Relaxed structures from a DFT study of an ordered monolayer of the thiol C12H26S (R-SH → RS* + H*, R = dodecyl, H* on a surface anion) on bare monoclinic HfO2(001)

They can include metastable forms, forms that only their symmetry keeps from distorting, and reference structures, such as a clean host or a free molecule. Many lattices were held, and may come from another functional. Learned potentials proposed many of the starting structures, and made any amorphous part.

A slab (12 C, 26 H, 8 Hf, 16 O and 1 S atoms), relaxed in rev-vdW-DF2 with the first 6 atoms held:
63
Lattice="5.0895 0 0 0 5.1842 0 0 0 48" pbc="T T F"
O 4.043 3.686 1
O 1.29 1.035 1.263
Hf 2.806 4.949 1.895
Hf 0.106 2.399 2.099
O 1.55 3.67 2.667
O 3.633 1.3 2.998
O 3.938 3.971 3.57
O 0.853 1.624 4.022
Hf 2.481 2.811 4.462
Hf 4.742 0.219 4.833
O 1.27 4.218 5.247
O 3.165 1.297 5.753
O 3.616 3.828 6.152
O 0.398 0.92 6.731
Hf 2.079 4.961 7.079
Hf 4.299 2.366 7.498
O 0.893 3.504 7.841
O 2.767 1.252 8.404
O 3.212 3.912 8.777
O 5.058 1.733 9.433
Hf 1.599 2.896 9.757
Hf 3.94 0.156 10.039
O 0.518 4.365 10.44
O 2.455 1.379 10.948
H 2.326 1.308 11.913
H 4.685 2.304 11.913
S 3.029 4.055 12.101
C 4.37 2.978 12.73
H 0.148 3.619 12.956
H 0.453 0.702 13.577
H 3.136 1.476 13.725
C 3.983 2.153 13.951
C 0.083 1.316 14.424
H 0.915 1.992 14.702
H 3.636 2.818 14.763
H 1.43 4.244 15.236
H 4.055 4.869 15.296
C 4.852 0.391 15.596
C 0.99 4.806 16.085
H 1.767 0.345 16.4
H 4.434 0.983 16.433
H 2.42 2.58 16.913
H 5.036 3.101 16.922
C 0.699 3.848 17.239
C 1.949 3.134 17.75
H 2.695 3.889 18.067
H 0.233 4.41 18.073
H 3.437 0.949 18.58
H 0.956 1.4 18.587
C 1.685 2.17 18.906
C 2.955 1.492 19.417
H 3.681 2.266 19.729
H 1.199 2.717 19.739
H 4.508 4.544 20.254
H 2.013 4.915 20.254
C 2.718 0.523 20.574
C 4.004 5.064 21.091
H 4.701 0.674 21.417
H 2.215 1.055 21.405
H 3.093 3.266 21.927
C 3.769 4.081 22.237
H 4.71 3.624 22.581
H 3.305 4.584 23.101

A slab (12 C, 26 H, 8 Hf, 16 O and 1 S atoms), relaxed in rev-vdW-DF2 with the first 6 atoms held:
63
Lattice="5.0895 0 0 0 5.1842 0 0 0 48" pbc="T T F"
O 4.043 3.686 1
O 1.29 1.035 1.263
Hf 2.806 4.949 1.895
Hf 0.106 2.399 2.099
O 1.55 3.67 2.667
O 3.633 1.3 2.998
O 3.94 3.97 3.572
O 0.849 1.632 4.025
Hf 2.48 2.816 4.462
Hf 4.744 0.222 4.831
O 1.282 4.237 5.232
O 3.163 1.301 5.762
O 3.614 3.827 6.158
O 0.393 0.912 6.726
Hf 2.081 4.964 7.079
Hf 4.283 2.352 7.496
O 0.903 3.477 7.788
O 2.756 1.241 8.417
O 3.234 3.919 8.812
O 0.005 1.682 9.398
Hf 1.589 2.865 9.679
Hf 3.953 0.171 10.114
O 0.596 4.373 10.417
O 2.718 1.679 10.987
H 3.087 2.25 11.728
S 3.556 4.214 12.353
H 1.183 4.017 12.843
H 1.226 1.246 12.984
C 2.042 4.46 13.37
C 1.684 0.69 13.821
H 2.594 1.246 14.118
H 2.242 3.838 14.258
H 4.777 2.501 14.615
H 4.932 5.168 14.694
C 0.697 0.621 14.992
C 0.172 1.976 15.463
H 1.182 0.101 15.843
H 1.019 2.618 15.773
H 3.424 1.21 16.318
H 3.251 3.733 16.307
C 4.275 1.85 16.625
C 3.743 3.188 17.137
H 4.592 3.827 17.45
H 4.764 1.31 17.461
H 1.912 2.402 17.985
H 1.732 4.921 18.013
C 2.762 3.039 18.3
C 2.231 4.369 18.834
H 3.257 2.486 19.124
H 3.081 5.006 19.147
H 0.226 0.908 19.716
H 0.406 3.573 19.684
C 1.255 4.209 20
C 0.724 0.354 20.537
H 1.753 3.657 20.822
H 1.574 0.988 20.854
H 3.808 2.104 21.444
H 3.983 4.755 21.384
C 4.837 0.197 21.703
C 4.325 1.535 22.235
H 0.243 4.823 22.519
H 0.067 2.161 22.598
H 3.616 1.4 23.067

A slab (12 C, 26 H, 8 Hf, 16 O and 1 S atoms), relaxed in rev-vdW-DF2 with the first 6 atoms held:
63
Lattice="5.0895 0 0 0 5.1842 0 0 0 48" pbc="T T F"
O 4.043 3.686 1
O 1.29 1.035 1.263
Hf 2.806 4.949 1.895
Hf 0.106 2.399 2.099
O 1.55 3.67 2.667
O 3.633 1.3 2.998
O 3.939 3.97 3.572
O 0.854 1.618 4.023
Hf 2.486 2.803 4.46
Hf 4.743 0.216 4.834
O 1.266 4.201 5.263
O 3.172 1.292 5.738
O 3.621 3.826 6.152
O 0.4 0.916 6.743
Hf 2.075 4.94 7.08
Hf 4.332 2.388 7.497
O 0.899 3.503 7.881
O 2.761 1.285 8.366
O 3.213 3.93 8.775
O 5.016 1.768 9.48
Hf 1.697 2.744 9.79
Hf 3.832 0.205 10.049
O 0.579 4.432 10.479
H 1.198 5.15 10.84
O 2.311 1.188 10.879
H 4.855 2.271 11.807
S 3.03 3.864 11.995
C 4.173 2.585 12.616
H 3.54 1.719 12.874
H 1.308 1.392 13.502
H 0.603 3.829 13.535
C 5.003 3.015 13.819
C 0.702 1.807 14.332
H 5.08 1.007 14.616
H 4.342 3.407 14.614
H 2.881 0.385 15.186
H 2.361 2.872 15.226
C 1.616 2.107 15.517
C 2.323 0.85 16.023
H 1.559 0.104 16.322
H 1.027 2.556 16.34
H 4.057 1.813 16.897
H 4.466 4.505 16.886
C 3.27 1.095 17.196
C 3.913 4.994 17.714
H 2.714 1.584 18.02
H 3.117 4.28 18.004
H 0.577 0.718 18.608
H 0.924 3.404 18.567
C 4.859 0.017 18.896
C 0.38 3.893 19.399
H 4.313 0.51 19.725
H 4.656 3.195 19.674
H 2.427 2.234 20.247
H 2.158 4.737 20.307
C 1.327 4.06 20.586
C 1.899 2.732 21.082
H 1.065 2.058 21.355
H 0.794 4.564 21.417
H 3.695 3.547 22.016
C 2.848 2.886 22.269
H 3.263 1.915 22.585
H 2.329 3.328 23.136

A slab (24 C, 52 H, 24 Hf, 48 O and 2 S atoms), relaxed in rev-vdW-DF2 with the first 18 atoms held:
150
Lattice="-10.179 5.1842 0 -5.0895 -5.1842 0 0 0 48" pbc="T T F"
O -11.226 -1.498 1
O -6.136 -1.498 1
O -11.226 3.686 1
O -13.978 1.035 1.263
O -8.889 1.035 1.263
O -3.799 1.035 1.263
Hf -12.462 -0.235 1.895
Hf -7.373 -0.235 1.895
Hf -2.283 -0.235 1.895
Hf -4.983 -2.785 2.099
Hf -10.072 2.399 2.099
Hf -4.983 2.399 2.099
O -8.629 -1.515 2.667
O -3.539 -1.515 2.667
O -8.629 3.67 2.667
O -6.546 -3.885 2.998
O -11.635 1.299 2.998
O -6.546 1.299 2.998
O -11.334 -1.207 3.57
O -6.247 -1.224 3.573
O -11.336 3.964 3.592
O -4.215 -3.595 3.999
O -9.318 1.606 4.008
O -4.22 1.607 3.989
Hf -7.708 -2.374 4.459
Hf -2.607 -2.394 4.472
Hf -7.696 2.804 4.462
Hf -5.423 -4.967 4.836
Hf -10.536 0.229 4.844
Hf -5.429 0.226 4.806
O -8.937 -0.991 5.288
O -3.841 -1.013 5.265
O -8.944 4.157 5.309
O -6.997 -3.892 5.723
O -6.995 1.281 5.712
O -12.11 1.284 5.763
O -11.654 -1.354 6.125
O -6.58 -1.358 6.166
O -1.488 -1.364 6.208
O -4.632 0.971 6.642
O -4.659 -4.212 6.703
O -9.75 1.01 6.726
Hf -3.041 -0.25 7.077
Hf -13.187 -0.243 7.095
Hf -8.091 -0.202 7.081
Hf -5.913 -2.83 7.464
Hf -5.784 2.403 7.485
Hf -10.935 2.41 7.582
O -4.281 -1.643 7.892
O -9.317 -1.532 7.945
O -9.372 3.647 8.016
O -7.428 -3.921 8.307
O -7.386 1.312 8.32
O -12.508 1.261 8.44
O -11.996 -1.279 8.682
O -1.946 -1.265 8.891
O -6.98 -1.235 8.873
O -4.996 1.65 9.312
O -5.104 -3.626 9.445
O -10.144 1.677 9.504
Hf -3.555 -2.369 9.725
Hf -8.338 2.617 9.683
Hf -8.668 -2.165 9.909
Hf -11.492 0.189 10.08
Hf -6.115 0.157 10.144
Hf -1.49 0.389 10.075
O -4.43 -0.902 10.612
O -10.039 -0.948 10.674
O -13.239 -0.809 10.832
O -7.824 -3.679 10.931
O -7.249 1.602 10.918
O -12.517 1.782 11.128
H -13.85 -0.575 11.573
H -12.014 2.43 11.704
S -7.275 -1.138 12.09
H -8.857 0.649 12.139
S -10.958 4.281 12.164
H -3.52 0.188 12.756
C -8.388 0.046 12.923
H -10.964 0.768 13.024
H -9.922 -1.455 13.28
H -6.372 -4.095 13.45
H -7.756 0.723 13.513
C -1.542 0.027 13.583
C -3.051 -0.138 13.698
H -3.312 -1.204 13.835
C -9.479 -0.58 13.788
H -5.458 1.278 13.905
C -10.55 0.489 14.015
H -13.174 1.417 14.003
H -10.071 1.413 14.394
H -1.022 -0.349 14.48
H -12.198 -0.806 14.571
H -8.28 -3.464 14.798
H -9.067 -0.934 14.752
H -5.571 -0.232 14.817
C -5.137 0.786 14.846
C -11.711 0.121 14.932
C -3.61 0.697 14.857
C -12.738 1.252 15.009
H -5.118 -2.826 15.098
H -7.531 2.203 15.087
H -12.215 2.193 15.272
H -14.404 0.084 15.748
H -3.269 0.276 15.824
H -11.328 -0.103 15.946
H -7.675 0.67 15.957
C -13.863 1.014 16.013
C -5.705 1.555 16.042
C -7.228 1.681 16.016
C -4.671 -3.007 16.096
H -5.253 2.565 16.077
H -7.211 -1.869 16.239
H -9.634 3.033 16.201
H -4.118 -2.082 16.353
H -6.345 -4.147 16.855
H -13.425 0.834 17.015
H -5.397 1.051 16.98
C -5.783 -3.231 17.119
H -9.779 1.503 17.074
C -9.349 2.521 17.142
C -6.754 -2.057 17.23
C -7.824 2.421 17.212
H -1.584 -1.325 17.261
H -7.392 3.437 17.275
H -9.287 -0.936 17.357
H -6.189 -1.139 17.484
H -8.413 -3.2 18.02
H -5.33 -3.427 18.111
H -7.532 1.907 18.149
H -11.942 2.356 18.174
C -11.499 3.37 18.221
C -7.858 -2.275 18.265
H -3.762 -0.442 18.297
C -9.978 3.256 18.324
C -8.84 -1.107 18.355
H -9.54 4.27 18.401
H -8.283 -0.184 18.601
H -10.527 -2.237 19.151
C -3.477 -0.924 19.248
H -7.4 -2.447 19.259
H -3.95 -1.92 19.268
H -9.712 2.735 19.264
C -9.95 -1.327 19.382
C -1.958 -1.033 19.371
H -10.655 -0.481 19.407
H -1.515 -0.022 19.409
H -3.912 -0.328 20.066
H -1.696 -1.52 20.329
H -9.532 -1.446 20.395

A slab (24 C, 52 H, 24 Hf, 48 O and 2 S atoms), relaxed in rev-vdW-DF2 with the first 18 atoms held:
150
Lattice="-10.179 5.1842 0 -5.0895 -5.1842 0 0 0 48" pbc="T T F"
O -11.226 -1.498 1
O -6.136 -1.498 1
O -11.226 3.686 1
O -13.978 1.035 1.263
O -8.889 1.035 1.263
O -3.799 1.035 1.263
Hf -12.462 -0.235 1.895
Hf -7.373 -0.235 1.895
Hf -2.283 -0.235 1.895
Hf -4.983 -2.785 2.099
Hf -10.072 2.399 2.099
Hf -4.983 2.399 2.099
O -8.629 -1.515 2.667
O -3.539 -1.515 2.667
O -8.629 3.67 2.667
O -6.546 -3.885 2.998
O -11.635 1.299 2.998
O -6.546 1.299 2.998
O -11.332 -1.203 3.562
O -6.24 -1.231 3.578
O -11.333 3.967 3.583
O -4.225 -3.593 4.013
O -9.326 1.62 4.006
O -4.218 1.608 4.004
Hf -7.696 2.808 4.447
Hf -7.698 -2.378 4.471
Hf -2.599 -2.403 4.466
Hf -5.429 -4.977 4.849
Hf -10.539 0.239 4.839
Hf -5.406 0.205 4.806
O -8.918 -0.962 5.248
O -3.825 -1.024 5.274
O -8.939 4.162 5.312
O -6.974 1.277 5.673
O -7.014 -3.914 5.758
O -12.131 1.275 5.768
O -11.655 -1.354 6.104
O -6.584 -1.385 6.191
O -1.469 -1.377 6.173
O -4.69 -4.251 6.745
O -4.656 0.914 6.678
O -9.768 1.001 6.709
Hf -8.078 -0.161 7.04
Hf -3.028 -0.286 7.091
Hf -13.181 -0.243 7.099
Hf -5.799 2.404 7.422
Hf -5.94 -2.872 7.52
Hf -10.925 2.444 7.594
O -4.288 -1.705 7.872
O -9.29 -1.543 7.852
O -9.314 3.61 8.023
O -7.434 1.412 8.194
O -7.547 -3.886 8.359
O -12.532 1.268 8.472
O -11.935 -1.26 8.683
O -1.882 -1.291 8.787
O -6.955 -1.157 8.953
O -5.062 1.719 9.324
O -5.23 -3.593 9.506
O -10.133 1.674 9.494
Hf -3.539 -2.455 9.669
Hf -8.306 2.549 9.673
Hf -8.713 -2.124 9.788
Hf -11.446 0.169 10.095
Hf -5.931 0.112 10.227
Hf -1.805 0.406 10.172
O -3.808 -0.592 10.338
O -9.902 -0.864 10.716
O -7.385 1.259 10.845
O -13.061 -0.953 10.917
O -7.792 -3.323 11.054
O -12.496 1.757 11.113
H -13.771 -0.705 11.568
H -11.987 2.416 11.673
S -10.831 4.264 12.045
S -5.676 -1.153 12.346
H -8.488 0.07 12.469
H -3.075 0.479 13.043
H -7.68 -2.236 13.113
H -10.715 0.822 13.326
C -7.154 -1.322 13.433
C -8.115 -0.143 13.479
H -5.752 -4.237 13.592
C -1.085 -0.071 13.639
H -7.582 0.766 13.811
H -2.984 -1.077 13.862
C -2.586 -0.047 13.881
H -9.785 -1.376 14.085
H -4.816 1.404 14.333
H -13.035 1.657 14.329
H -6.737 -1.509 14.439
C -9.307 -0.425 14.394
C -10.353 0.689 14.367
H -10.728 4.552 14.424
H -9.879 1.651 14.646
H -12.022 -0.536 14.989
H -5.008 -0.139 15.153
C -2.994 0.639 15.189
C -4.509 0.844 15.238
H -7.576 -3.566 15.274
C -11.537 0.413 15.291
C -12.582 1.527 15.333
H -8.963 -0.576 15.436
H -5.03 -2.645 15.523
H -6.795 2.329 15.481
H -12.082 2.486 15.574
H -2.66 0.038 16.057
H -14.201 0.318 16.113
H -11.154 0.245 16.317
H -7.033 0.775 16.285
C -13.678 1.262 16.365
C -6.55 1.765 16.403
C -4.52 -2.794 16.495
C -5.035 1.57 16.474
H -8.924 3.17 16.545
H -9.627 -2.631 16.572
H -3.987 -1.847 16.708
H -7.087 -1.719 16.831
H -9.13 1.604 17.34
H -6.11 -3.976 17.365
H -4.778 1 17.388
H -13.204 1.089 17.352
C -8.688 2.611 17.473
C -5.555 -3.046 17.591
C -7.17 2.478 17.602
H -11.113 3.958 17.578
H -11.808 -1.703 17.717
C -6.545 -1.899 17.782
H -5.988 -0.965 17.995
H -9.123 -0.839 18.119
H -11.309 2.402 18.398
H -5.029 -3.233 18.547
H -6.925 1.924 18.529
C -10.875 3.415 18.515
H -3.156 -0.422 18.613
H -8.1 -3.092 18.69
C -9.358 3.301 18.66
H -8.925 4.312 18.789
C -7.561 -2.149 18.897
C -8.566 -1.009 19.057
H -8.057 -0.065 19.315
H -3.346 -1.964 19.478
C -2.888 -0.963 19.536
H -9.12 2.745 19.588
C -1.371 -1.062 19.691
H -7.021 -2.308 19.849
H -9.303 -1.221 19.847
H -0.942 -0.049 19.798
H -3.352 -0.43 20.381
H -11.306 3.585 20.625

A slab (24 C, 52 H, 24 Hf, 48 O and 2 S atoms), relaxed in rev-vdW-DF2 with the first 18 atoms held:
150
Lattice="-10.179 5.1842 0 -5.0895 -5.1842 0 0 0 48" pbc="T T F"
O -11.226 -1.498 1
O -6.136 -1.498 1
O -11.226 3.686 1
O -13.978 1.035 1.263
O -8.889 1.035 1.263
O -3.799 1.035 1.263
Hf -12.462 -0.235 1.895
Hf -7.373 -0.235 1.895
Hf -2.283 -0.235 1.895
Hf -4.983 -2.785 2.099
Hf -10.072 2.399 2.099
Hf -4.983 2.399 2.099
O -8.629 -1.515 2.667
O -3.539 -1.515 2.667
O -8.629 3.67 2.667
O -6.546 -3.885 2.998
O -11.635 1.299 2.998
O -6.546 1.299 2.998
O -11.341 -1.209 3.581
O -6.236 -1.229 3.567
O -11.34 3.968 3.598
O -4.216 -3.594 3.995
O -9.322 1.619 4.003
O -4.21 1.594 3.991
Hf -7.696 -2.381 4.458
Hf -2.61 -2.394 4.477
Hf -7.718 2.822 4.464
Hf -5.425 -4.962 4.84
Hf -10.541 0.244 4.83
Hf -5.421 0.213 4.811
O -8.921 -0.966 5.235
O -3.851 -1.039 5.308
O -8.952 4.169 5.316
O -6.991 -3.892 5.741
O -12.105 1.294 5.745
O -6.988 1.302 5.721
O -6.565 -1.351 6.149
O -1.48 -1.357 6.231
O -11.681 -1.333 6.16
O -4.639 0.968 6.646
O -4.618 -4.175 6.69
O -9.75 0.997 6.704
Hf -8.122 -0.23 7.05
Hf -13.198 -0.224 7.138
Hf -3.018 -0.237 7.097
Hf -5.881 2.363 7.417
Hf -5.832 -2.791 7.495
Hf -10.922 2.388 7.59
O -9.347 -1.641 7.797
O -4.305 -1.507 8.026
O -9.32 3.608 8.031
O -7.421 1.282 8.337
O -7.358 -3.928 8.354
O -12.391 1.188 8.422
O -12 -1.353 8.836
O -7.029 -1.275 8.753
O -1.959 -1.245 8.909
O -5.021 1.555 9.271
O -4.982 -3.565 9.373
O -10.101 1.651 9.474
Hf -8.583 -2.385 9.669
Hf -3.575 -2.202 9.923
Hf -8.419 2.704 9.86
Hf -6.265 0.194 9.959
Hf -11.245 0.093 10.07
Hf -1.254 0.33 10.081
O -9.602 -0.948 10.521
O -9.714 4.259 10.648
O -4.922 -1.029 10.754
O -7.44 -3.429 10.909
O -7.571 1.24 10.943
O -12.683 1.428 10.963
H -9.537 4.321 11.612
H -12.614 1.568 11.931
S -12.259 -1.181 12.089
S -2.186 -1.102 12.07
H -5.274 2.509 12.101
H -3.5 0.857 12.529
C -6.056 2.757 12.837
H -6.685 1.868 12.982
C -3.156 0.021 13.15
H -6.151 -3.217 13.28
H -5.461 -4.847 13.403
H -8.55 -1.544 13.377
H -4.034 -0.542 13.507
H -9.541 -0.103 13.633
C -6.03 -4.08 13.963
H -3.613 -2.791 14.004
C -9.287 -1.087 14.069
C -10.52 -1.989 14.154
C -2.306 0.516 14.326
H -13.48 0.723 14.504
H -6.624 -0.727 14.725
H -5.13 2.267 14.675
H -11.292 -1.522 14.793
H -11.393 2.863 14.827
C -3.717 -3.494 14.855
H -2.9 1.275 14.869
H -2.148 -0.316 15.035
H -7.389 0.818 15.125
C -5.199 -3.681 15.185
C -8.65 -0.921 15.452
C -7.287 -0.231 15.464
H -5.604 -2.754 15.634
H -11.168 1.275 15.565
C -11.569 2.29 15.758
H -9.138 3.7 15.759
H -8.531 -1.925 15.905
H -5.293 -4.464 15.963
H -4.631 -0.07 16.042
C -13.072 2.205 16.034
H -9.347 -0.376 16.119
H -3.265 -1.976 16.322
H -8.855 2.106 16.474
H -12.032 -0.602 16.739
H -5.321 1.436 16.653
C -9.305 3.097 16.675
C -6.622 -0.277 16.844
C -5.232 0.355 16.87
H -13.246 1.558 16.916
C -10.806 2.937 16.914
H -11.246 3.934 17.118
H -6.552 -1.332 17.172
H -2.595 0.75 17.259
H -6.618 2.984 17.415
C -12.181 -1.227 17.639
H -7.274 0.226 17.586
H -10.967 2.345 17.836
C -8.589 3.751 17.858
H -8.481 -3.135 18.15
H -14.152 -0.455 18.074
C -4.463 0.174 18.18
C -3.154 0.968 18.188
H -4.251 -0.901 18.338
H -5.543 -3.79 18.391
H -10.405 -0.433 18.643
C -11.481 -0.579 18.833
H -8.746 3.133 18.765
H -5.095 0.491 19.033
H -11.92 0.406 19.063
C -6.06 -3.638 19.358
H -6.342 -2.569 19.383
H -1.964 -0.379 19.393
C -2.241 0.694 19.383
H -11.581 -1.203 19.736
H -2.79 0.877 20.326
C -5.099 -3.942 20.506
H -4.196 -3.312 20.455
H -14.954 0.189 20.484
H -5.578 -3.761 21.482
